Relaxed structures: amorphous SiO2/HfO2 with an oxide layer of 75% Al and 25% Be

Each slab has the added oxide between SiO2 below and HfO2 above. Learned potentials melted, quenched and relaxed it. DFT then relaxed only its middle, for up to 12 steps.

A slab (Al6Be2Hf24O107Si24), relaxed in r2SCAN:
163
Lattice="10.5 0 0 0 10.5 0 0 0 29" pbc="T T F"
O 5.676 0.878 5.475
O 5.989 3.707 5.608
O 4.788 8.552 5.691
O 7.83 5.786 5.883
O 5.156 6.067 6.238
O -0.001 6.681 6.33
Si 5.198 10.013 6.294
Si 5.959 2.256 6.358
Si 6.423 5.077 6.384
O 2.629 6.923 6.37
Si 4.192 7.309 6.597
O 1.403 4.589 6.747
Si 8.938 6.659 6.738
O 8.448 8.192 6.731
O 2.158 2.069 6.752
O 8.978 0.225 6.966
O 7.445 2.252 6.981
O 3.774 10.405 6.964
Si 1.363 6.176 7.07
O 10.113 2.678 7.273
O 6.44 9.789 7.316
Si 1.163 3.161 7.434
Si 3.377 1.341 7.548
O 4.737 2.256 7.458
Si 8.029 9.513 7.524
Si 8.837 1.728 7.578
O 6.666 4.734 7.978
O 8.926 6.031 8.248
O 4.245 7.67 8.195
O 1.363 6.406 8.698
O 6.693 7.176 8.819
Si 7.486 5.762 8.932
O 2.813 1.052 9.045
O 1.645 3.34 8.989
O 8.263 9.516 9.134
O 8.643 1.626 9.186
Si 5.213 7.354 9.435
Si 2.52 2.38 9.938
O 4.969 5.744 9.968
Si 8.276 0.353 10.124
O 3.855 3.241 10.055
Si 1.128 6.916 10.167
O 0.397 8.339 10.311
O 7.838 5.578 10.511
Si 4.703 4.367 10.809
O 5.173 8.237 10.778
O 6.945 0.885 10.87
O 0.35 5.71 10.941
O 2.574 7.017 10.896
O 9.432 10.435 11.192
O 1.785 1.999 11.32
O 5.99 3.5 11.27
Si 10.022 8.965 11.549
O 8.761 7.941 11.682
Si 6.227 1.972 11.885
Si 8.073 6.486 11.854
O 3.712 4.857 12.035
Si 3.028 6.287 12.248
O 4.865 1.295 12.4
Si 5.442 7.921 12.383
Si 0.152 5.288 12.478
O 6.61 6.776 12.501
Si 1.446 2.475 12.82
O 0.419 3.744 12.793
O 9.12 5.662 12.825
O 0.451 9.051 12.868
O 4.044 7.255 13.034
O 7.245 2.271 13.118
O 1.583 6.104 13.141
O 5.713 9.237 13.181
O 0.66 1.262 13.634
Al 4.782 0.119 13.702
O 2.728 2.764 13.702
Al 1.339 10.074 13.944
O 3.105 9.913 14.108
Hf 7.002 2.107 15.03
Al 1.673 6.324 14.993
O 5.639 0.777 15.076
O 10.483 6.077 15.15
Be 3.338 8.739 15.152
Al 2.686 3.321 15.318
Al 0.008 1.448 15.377
O 2.631 5.032 15.49
O 8.832 1.62 15.6
O 1.987 7.96 15.625
O 0.736 10.302 15.643
O 6.113 3.74 15.81
O 1.027 2.774 16.042
O 4.53 8.537 16.017
O 8.036 5.74 16.121
Be 6.737 5.03 16.343
Si 9.509 6.197 16.385
O 3.661 2.571 16.529
O 9.665 7.723 17.084
Hf 1.073 8.99 17.246
O 10.196 5.287 17.632
Hf 4.833 3.527 17.72
O 5.991 5.28 17.688
Hf 4.937 8.969 17.802
Hf 1.099 3.639 17.886
O 6.606 7.793 17.922
O 2.842 9.812 17.856
O 9.982 10.145 17.936
O 6.601 10.299 17.855
O 2.95 4.589 18.105
O 6.741 2.703 18.165
Hf 8.222 8.965 18.213
O 9.77 2.781 18.288
O 1.312 7.368 18.809
Al 8.215 3.322 18.89
O 1.494 2.03 19.014
O 4.524 2.024 19.146
O 4.429 7.383 19.052
Hf 6.384 6.299 19.308
Hf 2.958 0.662 19.404
Hf 10.038 1.02 19.445
Hf 6.419 1.071 19.419
Hf 2.992 6.052 19.421
Hf 10.122 6.341 19.402
O 8.433 7.414 19.526
O 8.163 4.874 19.721
O 4.762 10.092 19.824
O 1.094 4.896 19.862
O 4.773 4.953 19.911
O 8.243 10.073 19.875
O 8.219 1.998 20.025
O 1.174 10.199 19.956
O 2.964 0.779 21.516
O 6.464 0.783 21.516
O 9.957 0.784 21.517
O 2.965 6.029 21.515
O 6.463 6.032 21.515
O 9.956 6.033 21.515
O 2.969 3.503 21.707
O 6.469 3.506 21.712
O 9.968 3.507 21.713
O 2.97 8.754 21.708
O 6.47 8.756 21.713
O 9.967 8.758 21.713
Hf 1.219 4.62 21.999
Hf 4.719 4.621 21.999
Hf 8.217 4.623 22.002
Hf 1.219 9.87 22
Hf 4.72 9.87 22.001
Hf 8.218 9.873 22.004
Hf 2.969 2.034 23.099
Hf 6.469 2.035 23.102
Hf 9.968 2.037 23.102
Hf 2.969 7.283 23.098
Hf 6.469 7.283 23.101
Hf 9.968 7.286 23.101
O 1.216 0.741 23.469
O 4.719 0.74 23.472
O 8.214 0.744 23.477
O 1.221 3.182 23.526
O 4.717 3.182 23.526
O 8.22 3.185 23.528
O 1.216 5.99 23.467
O 4.718 5.989 23.471
O 8.214 5.993 23.474
O 1.221 8.431 23.525
O 4.718 8.431 23.527
O 8.22 8.434 23.528

A slab (Al6Be2Hf24O107Si24), relaxed in r2SCAN:
163
Lattice="10.5 0 0 0 10.5 0 0 0 28" pbc="T T F"
O 1.223 1.496 5.198
O 0.797 4.043 5.191
O 8.543 4.627 5.167
O 10.306 6.548 5.189
O 5.775 4.204 5.428
O 3.434 2.932 5.482
O 0.224 9.252 5.527
Si 10.056 5 5.671
Si 1.808 2.898 5.807
Si 1.114 0.074 5.979
Si 7.151 4.893 5.991
O 6.842 6.506 6.023
O 2.092 7.518 6.019
O 2.669 10.062 6.033
Si 0.482 7.724 6.071
O 4.549 8.046 6.329
Si 4.738 3.371 6.385
Si 3.081 8.616 6.667
Si 5.918 7.465 6.96
O 5.706 2.26 7.155
O 0.391 0.531 7.348
O 10.038 4.964 7.302
O 1.788 3.089 7.444
O 7.397 4.171 7.438
O 6.677 8.809 7.442
O 8.363 1.619 7.533
O 4.088 4.281 7.581
O 0.072 7.45 7.647
Si 7.131 2.637 7.922
Si 9.507 0.617 8.155
O 2.691 8.867 8.232
Si 2.647 4.184 8.317
O 1.87 5.605 8.306
Si 0.286 5.98 8.327
O 5.611 6.534 8.252
O 8.942 9.605 8.26
Si 7.537 9.067 8.788
O 6.975 2.555 9.53
O 7.586 7.606 9.536
Si 6.434 6.454 9.631
O 9.84 1.292 9.658
O 2.886 3.567 9.769
O 10.308 5.7 9.841
Si 2.425 9.074 9.811
O 6.888 10.104 9.85
O 7.079 5.052 9.871
O 0.906 8.793 10.24
O 2.85 0.083 10.316
Si 7.195 3.679 10.687
O 3.458 8.152 10.651
O 8.825 3.809 10.936
O 5.424 6.551 10.869
Si 10.219 1.783 11.144
O 0.652 3.288 11.104
Si 10.098 4.733 11.105
Si 2.395 3.497 11.278
Si 7.163 9.786 11.447
O 8.706 9.276 11.485
Si 4.716 7.795 11.564
Al 10.432 9.215 11.635
O 0.757 0.612 11.716
Si 2.466 0.583 11.81
O 5.865 8.877 11.862
O 2.852 2.14 11.97
O 6.356 3.443 11.999
O 2.637 4.843 12.027
O 9.193 1.892 12.346
O 10.388 5.548 12.417
O 7.017 0.541 12.452
O 4.131 7.268 13.004
O 2.968 10.196 13.028
O 0.706 8.767 13.086
Si 8.189 1.126 13.413
Al 3.304 5.656 13.4
Hf 5.881 3.399 14.025
Si 0.339 5.735 14.007
O 9.136 10.462 13.999
O 4.566 4.832 14.143
O 1.843 6.516 14.051
Hf 2.348 8.572 14.145
O 4.659 1.903 14.267
Be 5.275 7.631 14.326
O 7.752 4.477 14.375
O 6.693 7.304 14.412
O 0.823 4.292 14.542
O 7.615 2.04 14.596
O 9.631 6.504 14.702
O 1.62 1.607 14.947
Al 7.882 6.174 14.865
Hf 0.1 0.245 15.235
O 4.254 8.435 15.156
Al 3.367 1.49 15.28
O 1.42 9.319 15.691
O 9.989 2.042 16.204
Hf 8.157 3.557 16.21
Hf 1.135 3.343 16.28
O 6.04 3.453 16.317
O 3.546 0.262 16.559
O 3.159 2.704 16.623
O 7.588 5.6 16.551
O 3.281 5.122 16.766
O 10.029 4.492 16.898
O 9.574 10.13 16.866
Hf 4.646 9.062 17.046
O 6.601 9.972 17.038
Al 4.523 3.802 17.256
Al 8.178 9.255 17.547
O 0.398 7.682 17.715
O 2.877 8.237 17.71
Be 1.405 8.84 17.668
O 8.086 2.215 17.924
O 5.179 7.356 17.909
O 8.153 7.64 18.137
O 1.176 2.255 18.178
Hf 2.995 1.216 18.298
Hf 9.927 1.154 18.253
Hf 10.072 6.064 18.277
Hf 6.774 6.184 18.292
Hf 3.189 6.317 18.274
Hf 6.425 1.106 18.378
O 4.798 2.317 18.419
O 1.312 10.232 18.619
O 4.915 4.961 18.712
O 1.387 5.281 18.809
O 4.713 10.288 18.817
O 8.318 5.002 18.915
O 8.282 10.371 18.916
O 3.064 0.979 20.438
O 6.57 0.979 20.438
O 10.058 0.982 20.443
O 3.074 6.234 20.444
O 6.569 6.232 20.447
O 10.068 6.234 20.452
O 3.068 3.705 20.629
O 6.568 3.704 20.638
O 10.065 3.708 20.641
O 3.064 8.954 20.637
O 6.568 8.951 20.64
O 10.063 8.954 20.644
Hf 1.319 4.824 20.928
Hf 4.818 4.823 20.926
Hf 8.316 4.824 20.934
Hf 1.314 10.071 20.927
Hf 4.817 10.067 20.921
Hf 8.314 10.071 20.927
Hf 3.066 2.236 22.02
Hf 6.565 2.231 22.024
Hf 10.064 2.236 22.028
Hf 3.067 7.485 22.03
Hf 6.566 7.484 22.034
Hf 10.065 7.487 22.037
O 1.314 0.944 22.395
O 4.817 0.94 22.39
O 8.312 0.941 22.401
O 1.319 3.384 22.45
O 1.324 6.192 22.402
O 4.817 6.19 22.403
O 8.315 6.191 22.409
O 4.813 3.382 22.45
O 8.314 3.383 22.458
O 1.315 8.636 22.458
O 4.816 8.633 22.454
O 8.314 8.635 22.462

A slab (Al6Be2Hf24O107Si24), relaxed in r2SCAN:
163
Lattice="10.5 0 0 0 10.5 0 0 0 28" pbc="T T F"
O 4.267 8.167 5.004
O 4.216 2.88 5.133
O 5.078 5.465 5.058
O 3.462 0.288 5.247
O 9.48 2.924 5.444
O 1.594 2.156 5.527
O 6.843 3.628 5.497
O 1.657 8.867 5.643
Si 5.203 6.975 5.683
Si 3.172 1.799 5.804
Si 5.261 3.991 5.758
O 6.788 7.422 5.786
Si 3.259 9.254 5.755
O 10.28 0.239 5.88
O 8.656 5.58 5.967
O 9.494 8.159 6.016
Si 0.085 1.847 6.076
Si 8.335 3.964 6.071
Si 8.275 7.118 6.448
Si 0.212 9.227 6.367
O 4.516 6.729 7.123
O 3.715 9.208 7.325
O 3.427 1.845 7.415
O 4.916 3.97 7.37
O 0.013 2.103 7.677
O 8.313 3.641 7.652
O 0.502 9.185 7.985
O 8.092 7.309 8.068
Si 3.869 7.798 8.123
Si 4.4 2.756 8.343
Si 9.313 2.744 8.545
O 2.362 7.375 8.551
O 5.733 1.923 8.738
O 8.321 1.496 9.053
Si 1.136 8.247 9.104
O 0.019 7.148 9.35
O 6.446 10.069 9.346
O 4.871 7.948 9.386
Si 8.907 7.12 9.493
Si 6.842 1.13 9.563
O 3.466 3.244 9.553
O 9.859 3.302 9.946
O 8.897 5.582 10.043
Si 5.352 9.255 10.202
O 1.321 4.831 10.268
O 1.51 9.141 10.38
Si 10.204 4.746 10.598
O 8.508 8.218 10.577
O 4.004 10.068 10.604
Si 2.659 4.024 10.727
O 6.596 1.404 11.143
O 3.771 5.195 11.111
Si 2.697 9.49 11.425
O 6.093 8.852 11.599
O 6.129 6.22 11.867
O 2.397 3.051 11.977
Be 8.567 8.772 11.952
O 5.766 3.651 12.125
Si 5.043 5.046 12.056
O 3.124 8.097 12.139
O 10.137 4.986 12.205
O 2.172 0.08 12.469
Si 5.925 2.049 12.47
Si 6.458 7.633 12.559
Al 2.781 1.637 12.935
O 9.056 9.901 12.903
O 4.519 1.52 12.991
O 10.002 2.627 13.214
O 7.94 7.799 13.171
O 4.301 5.495 13.541
Al 3.614 7.239 13.487
O 7.069 1.823 13.588
Si 10.052 4.224 13.621
O 5.346 7.81 13.806
Hf 8.915 1.224 13.891
Al 9.21 8.904 14.43
O 8.768 4.663 14.487
O 2.05 1.663 14.64
O 0.874 4.399 14.563
O 2.54 7.209 14.805
O 6.126 4.225 14.988
Si 4.74 4.949 15.078
O 10.446 7.858 15.114
O 10.185 10.481 15.064
Al 7.705 3.759 15.494
Al 1.305 0.353 15.602
O 3.524 4.096 15.649
O 7.822 9.102 15.594
O 8.564 2.178 15.694
Si 1.408 7.828 15.732
Hf 5.914 8.152 15.741
Hf 1.659 3.271 15.925
O 4.805 6.305 16.041
O 1.987 9.321 16.265
O 4.67 9.366 16.393
O 1.593 1.282 17.117
O 10.428 3.439 17.165
O 1.542 7.006 17.175
O 7.483 3.831 17.334
O 6.894 7.645 17.438
O 7.169 0.662 17.526
Hf 8.216 9.355 17.634
Hf 8.824 2.202 17.734
O 2.292 4.173 17.704
Hf 3.313 5.894 17.681
Al 3.37 9.365 17.701
O 9.673 0.315 17.909
O 4.064 7.819 18.371
O 4.057 0.324 18.522
O 9.61 8.327 18.514
O 4.968 5.455 18.689
Be 3.606 1.832 18.789
Hf 0.874 0.685 18.942
O 4.947 2.577 18.879
Hf 0.758 4.026 19.012
Hf 6.39 4.066 18.997
Hf 5.996 0.76 19.057
Hf 0.643 7.318 19.07
Hf 5.94 7.294 19.111
O 1.889 9.336 19.145
O 10.174 5.634 19.153
O 10.165 2.321 19.383
O 6.972 9.303 19.406
O 2.29 2.186 19.525
O 7.45 2.288 19.519
O 2.277 5.9 19.516
O 7.282 5.817 19.59
O 0.96 0.548 21.167
O 6.21 0.545 21.167
O 0.96 4.046 21.169
O 6.207 4.048 21.169
O 0.96 7.547 21.166
O 6.21 7.543 21.166
O 3.487 0.548 21.368
O 8.74 0.544 21.367
O 8.738 4.042 21.368
O 3.488 4.05 21.367
O 3.489 7.548 21.365
O 8.738 7.545 21.364
Hf 2.377 2.298 21.651
Hf 7.627 2.293 21.653
Hf 2.376 5.799 21.652
Hf 7.627 5.794 21.651
Hf 2.377 9.297 21.652
Hf 7.628 9.296 21.651
Hf 4.963 0.546 22.754
Hf 10.216 0.543 22.755
Hf 4.962 4.047 22.755
Hf 10.213 4.042 22.754
Hf 4.965 7.546 22.753
Hf 10.213 7.543 22.753
O 1.011 2.295 23.125
O 6.258 2.295 23.123
O 1.011 5.797 23.125
O 6.262 5.798 23.126
O 1.011 9.295 23.125
O 6.26 9.298 23.123
O 3.817 2.3 23.18
O 9.07 2.293 23.179
O 3.82 5.8 23.179
O 9.071 5.794 23.176
O 3.819 9.296 23.178
O 9.07 9.294 23.178

A slab (Al6Be2Hf24O107Si24), relaxed in r2SCAN:
163
Lattice="10.5 0 0 0 10.5 0 0 0 28" pbc="T T F"
O 6.141 0.869 5.128
O 4.824 8.987 5.248
O 5.346 5.989 5.306
O 8.602 1.873 5.414
O 6.362 3.542 5.354
O 3.577 0.885 5.748
Si 7.016 2.098 5.754
Si 4.957 0.007 5.856
O 0.947 1.643 5.888
O 10.083 3.88 5.877
O 9.335 6.486 5.938
Si 5.143 7.518 5.915
O 1.465 5.712 5.982
Si 9.977 2.309 6.223
Si 5.979 4.816 6.284
Si 10.425 5.354 6.434
O 6.708 7.78 6.396
O 1.809 9.721 6.54
Si 2.174 0.802 6.568
Si 7.979 6.825 6.814
O 3.753 7.246 6.779
O 7.331 5.355 7.003
Si 2.366 6.455 7.133
O 6.782 2.084 7.367
O 5.356 10.391 7.453
O 5.014 4.557 7.564
O 1.222 7.476 7.678
O 9.706 1.882 7.77
Si 1.21 9.049 7.888
O 10.347 5.186 8.049
O 8.545 7.534 8.134
Si 6.513 0.741 8.224
O 2.41 1.189 8.164
O 10.334 9.829 8.163
O 7.905 10.429 8.243
O 2.702 5.34 8.26
Si 9.359 0.531 8.604
Si 4.13 4.897 8.881
O 2.27 9.305 9.12
Si 2.397 0.351 9.555
O 4.04 3.465 9.634
Si 10.263 5.251 9.636
O 6.299 1.287 9.716
Si 8.408 7.433 9.735
O 4.524 5.964 10.034
O 6.865 7.858 10.03
O 8.806 5.875 10.087
O 9.264 0.905 10.179
O 3.655 0.911 10.342
O 0.162 3.792 10.25
O 0.838 6.275 10.281
O 1.197 0.591 10.594
O 9.304 8.447 10.669
Si 3.816 2.456 10.862
Si 6.271 1.127 11.325
Si 10.336 0.88 11.368
Si 6.368 8.471 11.439
O 6.025 10.025 11.526
O 2.463 2.978 11.601
Si 4.239 6.333 11.609
Si 0.921 3.483 11.67
O 5.111 2.2 11.796
Si 1.155 6.368 11.872
O 2.705 6.772 11.939
O 5.059 7.704 11.903
O 7.534 1.468 12.253
O 0.05 2.22 12.27
Si 9.409 8.474 12.361
O 0.886 4.87 12.508
O 7.651 8.09 12.462
O 10.043 10.174 12.488
O 4.693 5.214 12.647
O 0.157 7.433 12.558
Al 7.398 1.807 13.94
Be 5.01 5.515 14.086
O 9.206 8.707 14.098
O 3.651 9.529 14.399
Al 9.904 10.28 14.383
O 5.632 1.541 14.49
O 7.302 3.471 14.471
O 5.419 6.981 14.588
Hf 7.325 7.88 14.603
O 8.733 1.028 14.828
O 6.432 9.549 14.778
O 8.441 6.097 14.905
Al 3.816 7.906 14.932
Al 4.972 10.46 14.985
Be 7.712 4.768 15.13
O 2.528 6.761 15.125
O 5.167 4.684 15.344
Al 5.675 3.048 15.42
O 0.3 10.416 15.888
O 3.66 2.716 16.602
O 0.225 4.99 16.643
O 4.41 0.265 16.736
O 7.375 4.976 16.722
O 7.417 7.682 16.706
O 4.35 7.966 16.663
O 6.647 2.419 16.782
O 0.244 7.549 16.777
Hf 9.241 0.945 16.92
O 0.478 2.225 16.871
Hf 1.876 6.194 16.876
Hf 2.299 1.244 16.979
Hf 5.552 6.187 17.008
Hf 9.104 6.22 17.003
O 7.38 0.072 17.165
O 3.731 5.512 17.275
Al 5.867 0.921 17.645
O 2.172 9.974 18.017
Hf 7.272 3.611 18.334
Hf 0.23 3.66 18.286
Hf 0.507 8.756 18.302
Hf 4.015 8.97 18.313
O 9.434 9.987 18.302
Hf 3.774 3.763 18.352
Hf 7.439 8.912 18.355
O 1.92 4.656 18.542
O 5.632 4.743 18.531
O 9.042 4.782 18.533
O 8.995 2.208 18.59
O 5.695 7.444 18.737
O 2.173 7.471 18.655
O 9.084 7.473 18.748
O 2.281 2.091 18.752
O 5.667 9.99 18.794
O 5.54 2.183 18.866
O 0.372 3.318 20.424
O 3.865 3.321 20.422
O 7.373 3.318 20.421
O 0.37 8.567 20.419
O 3.865 8.57 20.419
O 7.373 8.568 20.416
O 0.374 0.791 20.613
O 3.873 0.795 20.613
O 7.375 0.793 20.614
O 0.376 6.04 20.615
O 3.873 6.044 20.614
O 7.375 6.042 20.608
Hf 2.123 1.912 20.906
Hf 5.625 1.91 20.905
Hf 9.125 1.909 20.906
Hf 2.123 7.161 20.905
Hf 5.625 7.16 20.9
Hf 9.126 7.159 20.901
Hf 0.374 4.574 22.008
Hf 3.873 4.577 22.005
Hf 7.375 4.576 22.001
Hf 0.373 9.823 22.003
Hf 3.873 9.826 22.003
Hf 7.374 9.822 22.002
O 2.125 0.476 22.432
O 5.624 0.474 22.431
O 9.125 0.472 22.433
O 2.123 3.285 22.378
O 5.623 3.285 22.373
O 9.124 3.282 22.377
O 2.126 5.727 22.435
O 5.627 5.725 22.428
O 9.123 5.725 22.43
O 2.121 8.534 22.374
O 5.624 8.534 22.368
O 9.123 8.531 22.371

A slab (Al6Be2Hf24O107Si24), relaxed in r2SCAN:
163
Lattice="10.5 0 0 0 10.5 0 0 0 28" pbc="T T F"
O 1.266 4.502 5.172
O 9.204 5.132 5.349
O 0.423 7.21 5.281
O 2.024 1.841 5.498
O 6.231 4.824 5.537
O 7.524 7.031 5.606
O 1.295 9.807 5.566
Si 0.225 5.643 5.737
O 9.134 9.117 5.721
O 6.347 9.361 5.687
O 3.734 3.728 5.881
Si 7.704 5.474 5.944
Si 2.143 3.384 6.002
Si 0.193 8.676 6.006
O 3.873 10.435 6.09
Si 2.305 0.413 6.231
Si 7.675 8.526 6.168
Si 4.957 4.532 6.566
Si 5.14 9.681 6.763
O 4.251 5.845 7.204
O 0.579 5.734 7.331
O 1.551 3.405 7.543
O 7.866 5.01 7.492
O 4.654 8.32 7.502
O 0.396 8.59 7.598
O 2.048 0.667 7.815
O 5.615 3.677 7.783
O 7.579 8.41 7.793
O 5.914 10.472 7.964
O 7.849 2.363 8.232
Si 7.139 3.821 8.312
Si 4.088 7.032 8.292
Si 1.022 4.642 8.455
O 2.556 7.418 8.642
Si 7.001 9.549 8.787
Si 1.189 8.236 8.946
O 10.41 1.413 9.144
O 8.23 0.024 9.222
Si 1.373 0.689 9.276
Si 8.787 1.525 9.343
O 10.175 4.623 9.392
O 2.204 4.831 9.552
O 4.917 6.602 9.579
O 0.153 7.269 9.743
O 1.306 9.623 9.741
O 6.999 4.272 9.849
O 6.476 8.973 10.213
O 2.354 1.378 10.376
Si 10.145 5.91 10.433
O 8.592 2.174 10.829
O 4.539 0.005 10.942
O 8.627 6.03 10.989
Si 2.156 4.891 11.199
Si 7.322 5.084 11.161
Si 4.709 6.599 11.182
Si 5.505 9.333 11.476
Si 3.233 0.728 11.603
O 0.715 5.573 11.589
O 3.364 5.89 11.62
O 6.096 5.95 11.735
O 4.542 8.074 11.75
O 2.408 3.605 12.061
O 2.202 10.1 12.223
Si 8.618 2.683 12.366
O 7.531 4.014 12.421
O 0.245 8.191 12.683
O 3.871 1.541 12.805
O 6.235 9.527 12.908
O 9.928 3.312 12.988
Si 1.203 9.333 13.178
O 8.156 1.486 13.346
Be 2.645 4.031 13.505
Be 7.462 5.16 13.779
Al 9.596 7.429 13.812
O 8.866 5.798 13.883
O 8.511 8.861 13.972
O 0.387 0.03 14.093
Al 4.28 2.16 14.349
O 3.953 3.879 14.332
O 1.516 4.577 14.318
Si 6.896 9.073 14.338
O 2.131 8.952 14.547
Hf 10.266 4.327 14.723
O 6.346 5.353 14.675
Hf 8.948 0.511 14.826
O 3.408 6.513 14.986
Al 4.659 5.346 15.074
O 0.232 6.984 15.086
Al 1.784 0.07 15.244
O 6.288 7.895 15.196
O 2.979 1.313 15.332
O 7.041 10.415 15.265
O 5.66 2.093 15.368
Al 1.992 7.313 15.388
O 9.971 2.254 15.576
Al 6.616 6.796 16.547
O 8.948 8.619 16.642
O 0.216 4.915 16.735
O 5.183 5.651 16.847
O 1.343 0.066 16.941
Hf 6.457 1.362 16.941
O 8.558 0.71 16.985
O 8.168 5.968 16.994
O 4.786 0.006 17.08
Hf 10.026 7.007 17.148
O 1.502 7.69 17.069
Hf 3.274 1.377 17.407
Hf 10.356 1.68 17.541
O 1.726 2.672 17.676
O 7.274 3.092 17.655
O 4.694 2.624 17.93
O 6.572 8.086 17.959
Hf 8.485 9.499 18.368
Hf 1.155 4.431 18.47
Hf 4.897 4.529 18.462
Hf 8.316 4.509 18.464
Hf 1.555 9.12 18.576
Hf 5.043 9.196 18.578
O 9.934 3.164 18.72
O 3.336 8.261 18.747
O 10.149 8.272 18.801
O 6.679 0.153 18.906
O 3.042 5.17 18.882
O 2.949 0.308 19.034
O 10.105 0.293 18.986
O 10.094 5.709 18.997
O 6.592 5.395 19.097
O 1.353 4.333 20.645
O 4.856 4.324 20.648
O 8.352 4.328 20.645
O 1.348 9.579 20.645
O 8.344 9.578 20.648
O 4.854 9.575 20.65
O 1.353 1.603 20.847
O 8.351 1.603 20.849
O 4.85 6.849 20.839
O 1.351 6.855 20.831
O 8.348 6.852 20.835
O 4.853 1.6 20.854
Hf 3.101 0.489 21.141
Hf 6.602 0.486 21.142
Hf 10.1 0.489 21.134
Hf 3.098 5.736 21.129
Hf 6.6 5.733 21.129
Hf 10.099 5.738 21.123
Hf 1.353 3.075 22.231
Hf 4.854 3.071 22.235
Hf 8.354 3.074 22.233
Hf 1.349 8.319 22.224
Hf 4.851 8.316 22.229
Hf 8.349 8.317 22.227
O 3.1 4.362 22.601
O 6.605 4.361 22.603
O 10.102 4.363 22.596
O 3.095 9.607 22.603
O 6.598 9.605 22.609
O 10.096 9.608 22.599
O 3.102 1.922 22.668
O 6.604 1.921 22.67
O 10.104 1.923 22.662
O 3.097 7.167 22.655
O 6.599 7.165 22.655
O 10.101 7.167 22.651

A slab (Al6Be2Hf24O107Si24), relaxed in r2SCAN:
163
Lattice="10.5 0 0 0 10.5 0 0 0 28" pbc="T T F"
O 4.432 2.27 5.07
O 1.666 3.479 5.187
O 6.175 0.134 5.355
O 9.395 3.806 5.414
O 7.003 2.709 5.488
O 8.606 9.774 5.739
Si 5.783 1.675 5.797
Si 3.135 2.977 5.803
O 7.207 5.324 6.03
O 6.801 7.912 6.012
Si 0.353 3.848 6.138
Si 7.929 3.869 6.141
O 0.163 8.031 6.062
Si 7.053 9.508 6.182
O 0.58 0.2 6.295
O 3.737 4.37 6.368
O 2.503 6.864 6.515
Si 10.016 9.482 6.479
O 2.725 1.775 6.808
O 0.433 5.36 6.755
Si 6.63 6.561 6.917
Si 0.928 6.899 6.968
Si 3.577 5.791 7.114
O 5.041 6.431 7.206
Si 1.262 1.297 7.298
O 0.365 2.667 7.285
O 5.627 1.62 7.432
O 8.175 3.65 7.727
O 6.676 9.743 7.754
O 9.646 9.429 8.047
O 7.392 6.573 8.362
Si 6.426 0.661 8.489
O 2.892 5.455 8.545
O 0.65 7.372 8.523
O 1.536 0.612 8.727
O 7.923 1.244 8.752
Si 8.155 2.857 9.11
Si 10.204 8.498 9.251
O 5.498 0.214 9.696
Si 7.538 5.577 9.707
O 7.089 3.95 9.801
O 9.548 2.955 9.925
O 9.13 5.523 9.997
O 1.09 4.708 10.142
Si 2.539 5.395 10.147
Si 1.542 0.138 10.244
O 8.951 8.116 10.167
O 0.632 9.319 10.304
Si 10.093 4.356 10.552
O 3.07 10.191 10.597
Si 4.429 0.504 10.811
O 4.255 2.099 10.83
O 3.501 4.434 11.041
O 6.712 6.184 10.962
O 2.642 6.73 11.102
O 1.113 1.304 11.227
O 7.446 0.196 11.536
Hf 8.465 9.123 11.808
Si 3.865 3.181 11.94
O 10.027 4.288 12.163
O 4.885 0.106 12.331
Si 6.41 6.625 12.493
Si 3.266 6.989 12.611
Be 6.488 0.382 12.657
O 4.82 6.506 12.69
O 7.135 8.01 12.785
Al 1.285 1.625 12.895
O 7.826 2.947 12.895
O 2.806 2.558 13.031
O 3.21 8.522 13.011
O 9.89 9.534 12.984
O 5.016 3.483 13.068
Si 9.337 3.322 13.275
Al 3.51 10.115 13.473
O 10.327 2.133 13.617
O 7.081 5.571 13.631
Al 6.609 3.82 13.716
O 1.827 0.17 13.775
O 2.429 6.214 13.816
O 6.832 0.49 14.116
Al 0.431 9.668 14.303
O 9.135 4.333 14.588
Be 8.359 5.723 14.623
O 4.287 0.579 14.774
O 0.759 8.021 14.861
Hf 4.105 2.672 15.015
Si 1.975 6.984 15.194
Si 5.84 0.037 15.251
O 6.101 3.382 15.37
O 5.641 8.973 15.494
O 2.53 3.56 15.592
O 8.975 6.456 15.802
O 10.102 10.022 15.833
O 3.127 7.759 15.95
O 0.06 2.697 16.313
O 1.148 6.034 16.332
Hf 10.01 4.559 16.514
O 6.077 0.813 16.645
Hf 9.94 8.061 16.678
Al 10.16 1.042 16.83
O 5.201 6.345 16.921
O 4.125 2.184 16.991
O 1.49 0.866 17.064
Hf 4.75 8.219 17.079
O 8.427 1.405 17.171
Hf 6.891 2.764 17.204
Hf 2.119 2.848 17.414
O 8.312 4.347 17.605
O 8.43 8.769 17.601
O 0.979 8.301 17.976
O 3.467 9.652 17.963
O 0.647 4.19 18.169
O 3.029 4.537 18.257
Hf 4.739 0.653 18.407
O 5.985 9.463 18.392
O 5.915 3.822 18.466
Hf 1.521 6.019 18.465
Hf 7.925 10.402 18.506
Hf 4.838 5.403 18.571
Hf 1.574 10.143 18.606
O 10.09 0.382 18.655
O 9.84 6.447 18.715
Al 8.206 5.687 18.828
O 6.582 1.483 19.026
O 2.909 1.482 19.091
O 6.681 6.503 19.097
O 3.238 6.929 19.051
O 1.316 0.257 20.66
O 4.817 0.261 20.66
O 8.324 0.257 20.661
O 1.315 5.507 20.661
O 4.814 5.509 20.659
O 8.324 5.508 20.661
O 1.316 2.785 20.856
O 4.812 2.788 20.853
O 8.313 2.785 20.858
O 1.312 8.035 20.86
O 4.812 8.037 20.857
O 8.309 8.034 20.859
Hf 3.063 1.673 21.144
Hf 6.562 1.675 21.145
Hf 10.064 1.672 21.144
Hf 3.061 6.924 21.146
Hf 6.56 6.924 21.147
Hf 10.061 6.922 21.147
Hf 1.315 4.258 22.245
Hf 4.813 4.259 22.244
Hf 8.316 4.259 22.245
Hf 1.313 9.509 22.246
Hf 4.813 9.51 22.245
Hf 8.313 9.508 22.246
O 3.063 0.304 22.617
O 6.565 0.304 22.615
O 10.065 0.302 22.618
O 3.063 5.555 22.618
O 6.564 5.553 22.616
O 10.066 5.553 22.62
O 3.065 3.113 22.67
O 6.561 3.114 22.669
O 10.065 3.112 22.668
O 3.063 8.364 22.671
O 6.559 8.363 22.673
O 10.06 8.362 22.67
